Relaxed structures: F-43m SiGe(110) on P42/nmc Zn3P2(100)

4 cells of SiGe(110) on 1 of Zn3P2(100), with [1-10] along [010]; the film is strained by +2.2% and +2.2% in the plane and −1.2% along its normal. The learned potential PET-MAD placed the film on the substrate, for up to three pairs of terminations. DFT then relaxed up to 6 Å on each side of the interface, with the rest of the substrate held and the rest of the film rigid, and the same atoms of each slab alone.

The interface (Ge48H8P48Si48Zn72), relaxed in r2SCAN+rVV10:
224
Lattice="7.9961 0 0 0 11.3062 0 0 0 60.48" pbc="T T F"
P 1.839 5.68 6.967
P 6.174 5.688 6.973
Zn 0.004 4.202 7.127
P 2.176 11.277 7.068
P 5.828 11.275 7.068
Zn 4 9.873 7.344
Zn 4.002 1.472 7.353
Zn 4.003 6.363 7.366
Zn 0.003 10.644 7.395
Zn 0.013 6.938 7.635
P 0.004 2.759 8.952
Zn 2.233 4.597 9.001
Zn 5.778 4.595 9
P 4.011 8.226 9.024
Zn 1.818 1.324 9.107
Zn 6.189 1.324 9.107
P 4.003 2.999 9.061
P 0.014 8.713 9.092
Zn 2.134 9.66 9.217
Zn 5.886 9.661 9.205
Zn 4.002 6.705 10.85
Zn 0.003 7.058 10.872
Zn 4.005 1.707 11.017
Zn 0.009 3.899 11.007
P 2.069 0.017 11.067
P 5.94 0.014 11.065
P 1.908 5.642 11.126
P 6.093 5.642 11.126
Zn 0.008 10.118 11.32
Zn 4.006 10.014 11.39
Zn 1.738 1.206 13.071
Zn 6.259 1.206 13.071
P 0 2.788 13.071
P 3.998 2.774 13.071
Zn 2.259 4.346 13.071
Zn 5.737 4.346 13.071
Zn 1.973 7.309 13.071
Zn 6.023 7.309 13.071
P 3.998 8.427 13.071
P 0 8.518 13.071
Zn 3.998 9.999 14.81
Zn 0 10.1 14.808
Zn 0 3.997 15.044
P 1.969 5.653 15.039
P 6.028 5.653 15.039
P 2.03 0 15.1
P 5.967 0 15.1
Zn 3.998 1.656 15.096
Zn 3.998 6.86 15.331
Zn 0 6.96 15.33
Zn 1.739 1.307 17.069
Zn 6.257 1.307 17.069
P 0 2.879 17.069
P 3.998 2.865 17.069
Zn 2.261 4.447 17.069
Zn 5.736 4.447 17.069
P 3.998 8.441 17.069
P 0 8.532 17.069
Zn 2.025 9.65 17.069
Zn 5.971 9.65 17.069
Zn 3.998 6.86 18.806
Zn 0 6.96 18.808
P 2.03 0 19.037
P 5.967 0 19.037
Zn 3.998 1.656 19.042
Zn 0 3.997 19.094
P 1.969 5.653 19.098
P 6.028 5.653 19.098
Zn 3.998 9.999 19.328
Zn 0 10.1 19.329
Zn 1.738 1.206 21.067
Zn 6.259 1.206 21.067
P 0 2.788 21.067
P 3.998 2.774 21.067
Zn 2.259 4.346 21.067
Zn 5.737 4.346 21.067
Zn 1.973 7.309 21.067
Zn 6.023 7.309 21.067
P 3.998 8.427 21.067
P 0 8.518 21.067
Zn 3.998 9.999 22.806
Zn 0 10.1 22.804
Zn 0 3.997 23.04
P 1.969 5.653 23.035
P 6.028 5.653 23.035
P 2.03 0 23.096
P 5.967 0 23.096
Zn 3.998 1.656 23.092
Zn 3.998 6.86 23.327
Zn 0 6.96 23.326
Zn 2.262 4.354 25.001
Zn 5.735 4.352 25.004
P 3.991 8.486 25.04
P 7.988 8.598 25.016
Zn 1.707 1.244 25.08
Zn 6.28 1.245 25.084
P 7.992 2.861 25.101
Zn 2.021 9.686 25.097
Zn 5.96 9.688 25.092
P 3.994 2.771 25.162
Zn 3.997 6.851 26.689
Zn 7.976 7.009 26.684
P 6.037 5.731 26.904
P 1.936 5.75 26.885
Zn 3.986 1.441 27.098
Zn 0.026 4.048 27.098
P 1.992 11.254 27.074
P 5.979 11.254 27.074
Zn 3.985 9.903 27.435
Zn 7.984 10.029 27.603
Zn 5.739 4.306 28.68
Zn 2.307 4.39 28.688
P 7.977 2.801 29.125
P 3.982 8.295 29.147
Zn 1.81 1.203 29.152
Zn 6.173 1.192 29.153
P 3.974 2.822 29.175
P 7.973 8.279 29.184
Zn 5.965 7.035 29.324
Zn 1.99 7.059 29.335
Si 3.979 9.591 31.027
Ge 1.982 10.975 31.015
Ge 5.974 10.976 31.019
Ge 1.998 5.234 31.128
Ge 5.963 5.237 31.123
Si 7.975 9.588 31.064
Si 7.978 3.875 31.162
Si 3.983 3.815 31.276
Si 1.969 0.962 33.034
Si 5.989 0.963 33.035
Ge 7.977 2.359 33.028
Si 1.986 6.719 33.016
Si 5.972 6.715 33.016
Ge 3.98 8.115 32.96
Ge 7.976 8.098 32.972
Ge 3.979 2.313 33.105
Si 7.975 3.841 34.94
Ge 1.978 5.248 34.941
Ge 5.977 5.247 34.942
Si 3.977 3.846 34.962
Si 3.978 9.49 34.951
Si 7.975 9.48 34.956
Ge 1.972 10.869 34.975
Ge 5.983 10.869 34.976
Si 1.978 1.013 36.897
Si 5.976 1.013 36.897
Ge 3.976 2.404 36.897
Ge 7.974 2.404 36.897
Si 1.978 6.666 36.897
Si 5.976 6.666 36.897
Ge 3.976 8.057 36.897
Ge 7.974 8.057 36.897
Si 3.977 3.84 38.83
Si 7.975 3.84 38.83
Ge 1.977 5.23 38.829
Ge 5.975 5.23 38.829
Si 3.977 9.493 38.83
Si 7.975 9.493 38.83
Ge 1.977 10.883 38.829
Ge 5.975 10.883 38.829
Si 1.978 1.013 40.763
Si 5.976 1.013 40.763
Ge 3.976 2.404 40.762
Ge 7.974 2.404 40.762
Si 1.978 6.666 40.763
Si 5.976 6.666 40.763
Ge 3.976 8.057 40.762
Ge 7.974 8.057 40.762
Si 3.977 3.84 42.695
Si 7.975 3.84 42.695
Ge 1.977 5.23 42.695
Ge 5.975 5.23 42.695
Si 3.977 9.493 42.695
Si 7.975 9.493 42.695
Ge 1.977 10.883 42.695
Ge 5.975 10.883 42.695
Si 1.978 1.013 44.628
Si 5.976 1.013 44.628
Ge 3.976 2.404 44.627
Ge 7.974 2.404 44.627
Si 1.978 6.666 44.628
Si 5.976 6.666 44.628
Ge 3.976 8.057 44.627
Ge 7.974 8.057 44.627
Si 3.977 3.84 46.56
Si 7.975 3.84 46.56
Ge 1.977 5.23 46.56
Ge 5.975 5.23 46.56
Si 3.977 9.493 46.56
Si 7.975 9.493 46.56
Ge 1.977 10.883 46.56
Ge 5.975 10.883 46.56
Si 1.981 1.011 48.494
Si 5.979 1.011 48.494
Ge 3.981 2.405 48.49
Ge 7.979 2.405 48.49
Si 1.981 6.665 48.494
Si 5.979 6.665 48.494
Ge 3.981 8.058 48.49
Ge 7.979 8.058 48.49
Si 3.985 3.844 50.423
Si 7.983 3.844 50.423
Ge 1.986 5.223 50.42
Ge 5.984 5.223 50.42
Si 3.985 9.497 50.423
Si 7.983 9.497 50.423
Ge 1.986 10.876 50.42
Ge 5.984 10.876 50.42
Si 1.987 1.032 52.312
Si 5.985 1.032 52.312
Ge 3.985 2.366 52.297
Ge 7.983 2.366 52.297
Si 1.987 6.685 52.312
Si 5.985 6.685 52.312
Ge 3.985 8.02 52.297
Ge 7.983 8.02 52.297
H 1.988 0.205 53.557
H 5.986 0.205 53.557
H 3.986 3.211 53.583
H 7.984 3.211 53.583
H 1.988 5.858 53.557
H 5.986 5.858 53.557
H 3.986 8.864 53.583
H 7.984 8.864 53.583

The strained slab of F-43m SiGe(110) alone (Ge48H8Si48), relaxed in r2SCAN+rVV10:
104
Lattice="7.9961 0 0 0 11.3062 0 0 0 35.84" pbc="T T F"
Ge 1.959 5.38 6.591
Ge 5.957 5.379 6.591
Ge 1.959 11.033 6.591
Ge 5.957 11.033 6.59
Si 3.958 4.224 7.314
Si 7.956 4.224 7.313
Si 3.958 9.877 7.313
Si 7.956 9.878 7.313
Si 1.959 0.981 8.686
Si 5.957 0.981 8.685
Ge 3.958 2.341 8.717
Ge 7.956 2.34 8.717
Si 1.959 6.634 8.686
Si 5.958 6.634 8.686
Ge 3.958 7.994 8.718
Ge 7.956 7.994 8.718
Si 3.959 3.853 10.654
Si 7.957 3.853 10.653
Ge 1.96 5.248 10.652
Ge 5.958 5.248 10.653
Si 3.959 9.506 10.654
Si 7.956 9.507 10.654
Ge 1.96 10.901 10.653
Ge 5.958 10.901 10.652
Si 1.96 1.019 12.6
Si 5.958 1.019 12.6
Ge 3.958 2.409 12.599
Ge 7.956 2.409 12.599
Si 1.96 6.672 12.6
Si 5.958 6.672 12.6
Ge 3.958 8.063 12.599
Ge 7.956 8.063 12.599
Si 3.959 3.846 14.532
Si 7.957 3.846 14.532
Ge 1.959 5.236 14.532
Ge 5.957 5.236 14.532
Si 3.959 9.499 14.532
Si 7.957 9.499 14.532
Ge 1.959 10.889 14.532
Ge 5.957 10.889 14.532
Si 1.96 1.019 16.465
Si 5.958 1.019 16.465
Ge 3.958 2.409 16.464
Ge 7.956 2.409 16.464
Si 1.96 6.672 16.465
Si 5.958 6.672 16.465
Ge 3.958 8.063 16.464
Ge 7.956 8.063 16.464
Si 3.959 3.846 18.397
Si 7.957 3.846 18.397
Ge 1.959 5.236 18.397
Ge 5.957 5.236 18.397
Si 3.959 9.499 18.397
Si 7.957 9.499 18.397
Ge 1.959 10.889 18.397
Ge 5.957 10.889 18.397
Si 1.96 1.019 20.33
Si 5.958 1.019 20.33
Ge 3.958 2.409 20.329
Ge 7.956 2.409 20.329
Si 1.96 6.672 20.33
Si 5.958 6.672 20.33
Ge 3.958 8.063 20.329
Ge 7.956 8.063 20.329
Si 3.959 3.846 22.263
Si 7.957 3.846 22.263
Ge 1.959 5.236 22.262
Ge 5.957 5.236 22.262
Si 3.959 9.499 22.263
Si 7.957 9.499 22.263
Ge 1.959 10.889 22.262
Ge 5.957 10.889 22.262
Si 1.963 1.017 24.197
Si 5.961 1.017 24.197
Ge 3.963 2.41 24.193
Ge 7.961 2.41 24.193
Si 1.963 6.67 24.197
Si 5.961 6.67 24.197
Ge 3.963 8.063 24.193
Ge 7.961 8.063 24.193
Si 3.966 3.85 26.125
Si 7.964 3.85 26.125
Ge 1.968 5.228 26.122
Ge 5.966 5.228 26.122
Si 3.966 9.503 26.125
Si 7.964 9.503 26.125
Ge 1.968 10.882 26.122
Ge 5.966 10.882 26.122
Si 1.968 1.038 28.014
Si 5.966 1.038 28.014
Ge 3.967 2.372 27.999
Ge 7.965 2.372 27.999
Si 1.968 6.691 28.014
Si 5.966 6.691 28.014
Ge 3.967 8.025 27.999
Ge 7.965 8.025 27.999
H 1.969 0.211 29.259
H 5.967 0.211 29.259
H 3.968 3.217 29.286
H 7.966 3.217 29.286
H 1.969 5.864 29.259
H 5.967 5.864 29.259
H 3.968 8.87 29.286
H 7.966 8.87 29.286

The interface (Ge48H8P48Si48Zn72), relaxed in r2SCAN+rVV10:
224
Lattice="7.9961 0 0 0 11.3062 0 0 0 60.48" pbc="T T F"
P 3.99 2.56 6.887
P 0.003 3.18 6.933
P 4 8.448 7.003
P 0 8.482 6.985
Zn 1.988 7.54 7.413
Zn 6.008 7.536 7.413
Zn 1.491 1.637 7.721
Zn 6.547 1.628 7.743
Zn 2.529 4.128 7.683
Zn 5.471 4.112 7.687
Zn 3.995 10.134 8.528
Zn 0.003 10.111 8.592
Zn 4.008 1.658 9.103
Zn 0.01 4.201 9.134
P 5.988 5.747 9.174
P 2.014 5.752 9.179
Zn 0.001 7.161 9.192
Zn 4.002 7.196 9.241
P 2.012 11.27 9.18
P 5.982 11.266 9.182
P 3.996 2.827 11.11
P 7.995 2.925 11.102
P 0.005 8.497 11.138
Zn 1.729 1.329 11.16
Zn 6.274 1.325 11.161
Zn 2.301 4.459 11.157
Zn 5.705 4.453 11.155
P 4.004 8.492 11.186
Zn 2.005 9.634 11.194
Zn 6.003 9.634 11.197
Zn 3.998 6.86 12.872
Zn 0 6.96 12.874
P 2.03 0 13.103
P 5.967 0 13.103
Zn 3.998 1.656 13.108
Zn 0 3.997 13.16
P 1.969 5.653 13.164
P 6.028 5.653 13.164
Zn 3.998 9.999 13.394
Zn 0 10.1 13.395
Zn 1.738 1.206 15.133
Zn 6.259 1.206 15.133
P 0 2.788 15.133
P 3.998 2.774 15.133
Zn 2.259 4.346 15.133
Zn 5.737 4.346 15.133
Zn 1.973 7.309 15.133
Zn 6.023 7.309 15.133
P 3.998 8.427 15.133
P 0 8.518 15.133
Zn 3.998 9.999 16.872
Zn 0 10.1 16.87
Zn 0 3.997 17.106
P 1.969 5.653 17.101
P 6.028 5.653 17.101
P 2.03 0 17.162
P 5.967 0 17.162
Zn 3.998 1.656 17.158
Zn 3.998 6.86 17.393
Zn 0 6.96 17.392
Zn 1.739 1.307 19.131
Zn 6.257 1.307 19.131
P 0 2.879 19.131
P 3.998 2.865 19.131
Zn 2.261 4.447 19.131
Zn 5.736 4.447 19.131
P 3.998 8.441 19.131
P 0 8.532 19.131
Zn 2.025 9.65 19.131
Zn 5.971 9.65 19.131
Zn 3.998 6.86 20.868
Zn 0 6.96 20.87
P 2.03 0 21.099
P 5.967 0 21.099
Zn 3.998 1.656 21.104
Zn 0 3.997 21.156
P 1.969 5.653 21.16
P 6.028 5.653 21.16
Zn 3.998 9.999 21.39
Zn 0 10.1 21.391
Zn 1.738 1.206 23.129
Zn 6.259 1.206 23.129
P 0 2.788 23.129
P 3.998 2.774 23.129
Zn 2.259 4.346 23.129
Zn 5.737 4.346 23.129
Zn 1.973 7.309 23.129
Zn 6.023 7.309 23.129
P 3.998 8.427 23.129
P 0 8.518 23.129
Zn 3.995 10.009 24.882
Zn 7.993 10.102 24.913
Zn 0.003 4.027 25.051
P 1.964 5.605 25.119
P 6.03 5.603 25.119
P 2.038 0.046 25.203
P 5.951 0.046 25.203
Zn 3.995 1.716 25.169
Zn 3.999 6.786 25.225
Zn 7.994 6.917 25.299
P 7.99 2.862 27.003
P 3.995 8.3 26.985
P 7.993 8.456 27.043
Zn 2.04 9.57 26.952
Zn 5.95 9.571 26.953
Zn 1.86 1.497 27.114
Zn 6.128 1.495 27.117
P 3.994 2.936 27.159
Zn 5.694 4.635 27.308
Zn 2.321 4.652 27.306
Zn 3.994 9.885 28.795
Zn 7.992 10.181 28.79
Zn 0.022 3.984 28.948
P 2.094 11.288 29.085
P 5.894 11.288 29.086
Zn 3.989 1.795 29.243
Zn 3.994 7.194 29.215
Zn 7.988 7.295 29.227
P 1.951 5.924 29.26
P 6.031 5.924 29.257
Ge 3.993 3.303 31.135
Si 2.033 4.744 31.22
Si 5.955 4.744 31.214
Ge 3.992 8.925 31.184
Ge 7.99 8.965 31.152
Si 2.006 10.352 31.242
Si 5.979 10.352 31.242
Ge 7.992 3.453 31.25
Ge 2.007 0.586 33.085
Ge 5.978 0.586 33.085
Si 7.991 1.932 33.066
Si 3.993 1.978 33.113
Ge 2.029 6.22 33.103
Ge 5.958 6.218 33.1
Si 7.991 7.56 33.099
Si 3.994 7.604 33.167
Ge 3.993 3.388 35.048
Ge 7.99 3.369 35.013
Si 1.991 4.772 35.029
Si 5.994 4.772 35.029
Ge 7.99 9.026 35.016
Si 1.985 10.437 35.019
Si 6 10.438 35.019
Ge 3.993 9.07 35.052
Ge 1.993 0.559 36.968
Ge 5.991 0.559 36.968
Si 3.993 1.949 36.968
Si 7.991 1.949 36.968
Ge 1.993 6.212 36.968
Ge 5.991 6.212 36.968
Si 3.993 7.602 36.968
Si 7.991 7.602 36.968
Ge 3.992 3.385 38.9
Ge 7.99 3.385 38.9
Si 1.994 4.776 38.901
Si 5.992 4.776 38.901
Ge 3.992 9.039 38.9
Ge 7.99 9.039 38.9
Si 1.994 10.429 38.901
Si 5.992 10.429 38.901
Ge 1.993 0.559 40.833
Ge 5.991 0.559 40.833
Si 3.993 1.949 40.833
Si 7.991 1.949 40.833
Ge 1.993 6.212 40.833
Ge 5.991 6.212 40.833
Si 3.993 7.602 40.833
Si 7.991 7.602 40.833
Ge 3.992 3.385 42.765
Ge 7.99 3.385 42.765
Si 1.994 4.776 42.766
Si 5.992 4.776 42.766
Ge 3.992 9.039 42.765
Ge 7.99 9.039 42.765
Si 1.994 10.429 42.766
Si 5.992 10.429 42.766
Ge 1.993 0.559 44.698
Ge 5.991 0.559 44.698
Si 3.993 1.949 44.698
Si 7.991 1.949 44.698
Ge 1.993 6.212 44.698
Ge 5.991 6.212 44.698
Si 3.993 7.602 44.698
Si 7.991 7.602 44.698
Ge 3.992 3.385 46.63
Ge 7.99 3.385 46.63
Si 1.994 4.776 46.631
Si 5.992 4.776 46.631
Ge 3.992 9.039 46.63
Ge 7.99 9.039 46.63
Si 1.994 10.429 46.631
Si 5.992 10.429 46.631
Ge 1.998 0.558 48.561
Ge 5.996 0.558 48.561
Si 3.996 1.951 48.565
Si 7.994 1.951 48.565
Ge 1.998 6.211 48.561
Ge 5.996 6.211 48.561
Si 3.996 7.604 48.565
Si 7.994 7.604 48.565
Ge 0.003 3.393 50.49
Ge 4.001 3.393 50.49
Si 2.001 4.772 50.494
Si 6 4.772 50.494
Ge 0.003 9.046 50.49
Ge 4.001 9.046 50.49
Si 2.001 10.425 50.494
Si 6 10.425 50.494
Ge 2.002 0.596 52.368
Ge 6 0.596 52.368
Si 0.004 1.93 52.382
Si 4.002 1.93 52.382
Ge 2.002 6.249 52.368
Ge 6 6.249 52.368
Si 0.004 7.584 52.382
Si 4.002 7.584 52.382
H 0.004 2.758 53.627
H 4.003 2.758 53.627
H 0.004 8.411 53.627
H 4.003 8.411 53.627
H 2.003 5.405 53.654
H 6.001 5.405 53.654
H 2.003 11.058 53.654
H 6.001 11.058 53.654

The interface (Ge48H8P48Si48Zn72), relaxed in r2SCAN+rVV10:
224
Lattice="7.9961 0 0 0 11.3062 0 0 0 61.44" pbc="T T F"
P 1.868 5.682 6.723
P 6.143 5.693 6.725
Zn 0.001 4.267 6.852
Zn 4.002 6.515 7.034
Zn 0.012 6.919 7.4
P 0 2.755 8.603
P 4.002 2.763 8.598
P 4.002 8.327 8.613
Zn 2.422 4.658 8.727
Zn 5.589 4.655 8.723
P 0.006 8.652 8.876
Zn 1.945 1.69 9.086
Zn 6.054 1.685 9.081
Zn 2.117 9.416 9.199
Zn 5.89 9.411 9.193
Zn 4.002 6.843 10.449
Zn 0.002 6.969 10.54
P 2.046 0.014 10.724
P 5.97 0.012 10.72
Zn 0.009 3.934 10.697
Zn 4.006 1.81 10.759
P 1.957 5.619 10.856
P 6.043 5.62 10.855
Zn 0.01 10.103 11.065
Zn 4.009 10.144 11.25
Zn 1.738 1.206 12.797
Zn 6.259 1.206 12.797
P 0 2.788 12.797
P 3.998 2.774 12.797
Zn 2.259 4.346 12.797
Zn 5.737 4.346 12.797
Zn 1.973 7.309 12.797
Zn 6.023 7.309 12.797
P 3.998 8.427 12.797
P 0 8.518 12.797
Zn 3.998 9.999 14.536
Zn 0 10.1 14.535
P 2.03 0 14.827
P 5.967 0 14.827
Zn 3.998 1.656 14.822
Zn 0 3.997 14.77
P 1.969 5.653 14.766
P 6.028 5.653 14.766
Zn 3.998 6.86 15.058
Zn 0 6.96 15.056
Zn 1.739 1.307 16.795
Zn 6.257 1.307 16.795
P 0 2.879 16.795
P 3.998 2.865 16.795
Zn 2.261 4.447 16.795
Zn 5.736 4.447 16.795
P 3.998 8.441 16.795
P 0 8.532 16.795
Zn 2.025 9.65 16.795
Zn 5.971 9.65 16.795
Zn 3.998 6.86 18.533
Zn 0 6.96 18.535
P 2.03 0 18.764
P 5.967 0 18.764
Zn 3.998 1.656 18.768
Zn 0 3.997 18.82
P 1.969 5.653 18.825
P 6.028 5.653 18.825
Zn 3.998 9.999 19.054
Zn 0 10.1 19.056
Zn 1.738 1.206 20.793
Zn 6.259 1.206 20.793
P 0 2.788 20.793
P 3.998 2.774 20.793
Zn 2.259 4.346 20.793
Zn 5.737 4.346 20.793
Zn 1.973 7.309 20.793
Zn 6.023 7.309 20.793
P 3.998 8.427 20.793
P 0 8.518 20.793
Zn 3.998 9.999 22.532
Zn 0 10.1 22.531
P 2.03 0 22.823
P 5.967 0 22.823
Zn 3.998 1.656 22.818
Zn 0 3.997 22.766
P 1.969 5.653 22.762
P 6.028 5.653 22.762
Zn 3.998 6.86 23.054
Zn 0 6.96 23.052
Zn 1.739 1.307 24.791
Zn 6.257 1.307 24.791
P 0 2.879 24.791
P 3.998 2.865 24.791
Zn 2.261 4.447 24.791
Zn 5.736 4.447 24.791
P 3.998 8.441 24.791
P 0 8.532 24.791
Zn 2.025 9.65 24.791
Zn 5.971 9.65 24.791
Zn 7.995 4.44 26.44
Zn 3.996 7.004 26.678
Zn 7.995 7.11 26.681
P 1.989 0.077 26.815
P 6.005 0.077 26.815
Zn 3.995 1.724 26.808
P 1.965 5.691 26.818
P 6.029 5.691 26.819
Zn 7.994 10.008 27.149
Zn 3.997 10.104 27.281
Zn 1.966 4.185 28.595
Zn 6.025 4.187 28.596
P 3.996 8.261 28.712
Zn 1.396 1.29 28.751
Zn 6.587 1.295 28.751
P 3.996 3.049 28.771
P 7.994 8.299 28.753
P 7.994 3.146 29.603
Zn 1.997 7.397 29.601
Zn 5.995 7.396 29.601
Zn 3.992 1.214 30.084
Zn 3.994 9.85 30.474
Zn 7.99 9.882 30.482
P 2.004 11.217 30.549
P 5.983 11.218 30.548
Si 1.999 7.044 32.038
Si 5.988 7.043 32.039
Ge 7.992 2.644 32.06
Si 1.992 1.274 32.327
Si 5.995 1.274 32.327
Ge 3.994 2.642 32.326
Ge 3.993 8.366 32.368
Ge 7.991 8.364 32.376
Si 7.991 4.197 33.977
Ge 1.991 5.583 33.98
Ge 5.995 5.582 33.98
Si 3.993 4.203 34.108
Si 3.993 9.816 34.217
Si 7.991 9.789 34.238
Ge 1.986 11.161 34.275
Ge 6.001 11.162 34.275
Ge 7.991 2.782 36.004
Si 1.992 6.953 36.013
Si 5.994 6.952 36.013
Si 1.988 1.384 36.098
Si 5.998 1.384 36.098
Ge 3.993 2.759 36.067
Ge 3.993 8.349 36.111
Ge 7.991 8.339 36.132
Si 3.993 4.176 38.01
Si 7.991 4.176 38.01
Ge 1.994 5.566 38.01
Ge 5.992 5.566 38.01
Si 3.993 9.829 38.01
Si 7.991 9.829 38.01
Ge 1.994 11.219 38.01
Ge 5.992 11.219 38.01
Si 1.994 1.349 39.943
Si 5.992 1.349 39.943
Ge 3.993 2.74 39.942
Ge 7.991 2.74 39.942
Si 1.994 7.002 39.943
Si 5.992 7.002 39.943
Ge 3.993 8.393 39.942
Ge 7.991 8.393 39.942
Si 3.993 4.176 41.875
Si 7.991 4.176 41.875
Ge 1.994 5.566 41.875
Ge 5.992 5.566 41.875
Si 3.993 9.829 41.875
Si 7.991 9.829 41.875
Ge 1.994 11.219 41.875
Ge 5.992 11.219 41.875
Si 1.994 1.349 43.808
Si 5.992 1.349 43.808
Ge 3.993 2.74 43.807
Ge 7.991 2.74 43.807
Si 1.994 7.002 43.808
Si 5.992 7.002 43.808
Ge 3.993 8.393 43.807
Ge 7.991 8.393 43.807
Si 3.993 4.176 45.74
Si 7.991 4.176 45.74
Ge 1.994 5.566 45.74
Ge 5.992 5.566 45.74
Si 3.993 9.829 45.74
Si 7.991 9.829 45.74
Ge 1.994 11.219 45.74
Ge 5.992 11.219 45.74
Si 1.994 1.349 47.673
Si 5.992 1.349 47.673
Ge 3.993 2.74 47.673
Ge 7.991 2.74 47.673
Si 1.994 7.002 47.673
Si 5.992 7.002 47.673
Ge 3.993 8.393 47.673
Ge 7.991 8.393 47.673
Si 3.996 4.174 49.607
Si 7.995 4.174 49.607
Ge 1.998 5.567 49.603
Ge 5.996 5.567 49.603
Si 3.996 9.827 49.607
Si 7.995 9.827 49.607
Ge 1.998 11.22 49.603
Ge 5.996 11.22 49.603
Si 2.002 1.353 51.536
Si 6 1.353 51.536
Ge 0.003 2.732 51.532
Ge 4.001 2.732 51.532
Si 2.002 7.006 51.536
Si 6 7.006 51.536
Ge 0.003 8.385 51.532
Ge 4.001 8.385 51.532
Si 0.004 4.195 53.425
Si 4.002 4.195 53.425
Ge 2.002 5.529 53.41
Ge 6.001 5.529 53.41
Si 0.004 9.848 53.425
Si 4.002 9.848 53.425
Ge 2.002 11.182 53.41
Ge 6.001 11.182 53.41
H 2.003 0.72 54.696
H 6.002 0.72 54.696
H 0.005 3.367 54.67
H 4.003 3.367 54.67
H 2.003 6.373 54.696
H 6.002 6.373 54.696
H 0.005 9.021 54.67
H 4.003 9.021 54.67
